Computed properties of YCd4AsO4 (P4/mmm)

The formula and the starting structure were drawn at random, so another structure may well be more stable.

Method
We optimised the atoms and lattice with plane-wave PBE, keeping the symmetry. We then ran the hybrid HSE06 on the result. For comparison we relaxed it with the machine-learned potential SevenNet-l3i5 and r2SCAN.

Computing times, on virtual CPUs of a shared Intel Xeon (Granite Rapids) server
Method | k-points | One run
PBE | 6×6×4 | 47 s on 1 CPU
r2SCAN | 6×6×4 | 44 s on 1 CPU
HSE06 | 4×4×2 | 3.4 min on 1 CPU
SevenNet-l3i5 | n/a | under 1 s on 1 CPU
One run is the wall time to compute the 10-atom cell from scratch, at fixed geometry with those k-points, plus any analysis of its bands, orbitals and charges, which differs between methods.

Properties
Property | Method and value
Band gap (eV) | PBE gives 0.00, HSE06 gives 0.62, r2SCAN gives 0.26
Formation energy (eV/atom) | PBE gives −1.236, SevenNet-l3i5 gives −1.264
Volume per atom (Å³) | PBE gives 17.40, SevenNet-l3i5 gives 17.30, r2SCAN gives 16.84
Bulk modulus (GPa) | PBE gives 82, SevenNet-l3i5 gives 81, r2SCAN gives 96
Shear modulus (GPa) | PBE gives 32, SevenNet-l3i5 gives 29, r2SCAN gives 38
Debye temperature from elasticity (K) | PBE gives 288, SevenNet-l3i5 gives 272, r2SCAN gives 312
Highest TO phonon at Γ (cm⁻¹) | PBE gives 444, SevenNet-l3i5 gives 422

It has no band gap in PBE.

Stability
At 0 K, PBE finds no imaginary vibration at the zone centre.

Structure
The crystal is tetragonal (P4/mmm). Its primitive cell in extended XYZ format, in Å:
10
Lattice="4.6898 0 0 0 4.6898 0 0 0 7.9093" pbc="T T T"
O 2.345 2.345 1.722
O 2.345 0 3.955
O 0 2.345 3.955
O 2.345 2.345 6.187
As 0 0 0
Y 2.345 2.345 3.955
Cd 0 2.345 1.646
Cd 2.345 0 1.646
Cd 2.345 0 6.263
Cd 0 2.345 6.263

Y has 6 O at 2.23 to 2.34 Å; Cd has 2 As at 2.87 and 3 O at 2.31 to 2.35 Å.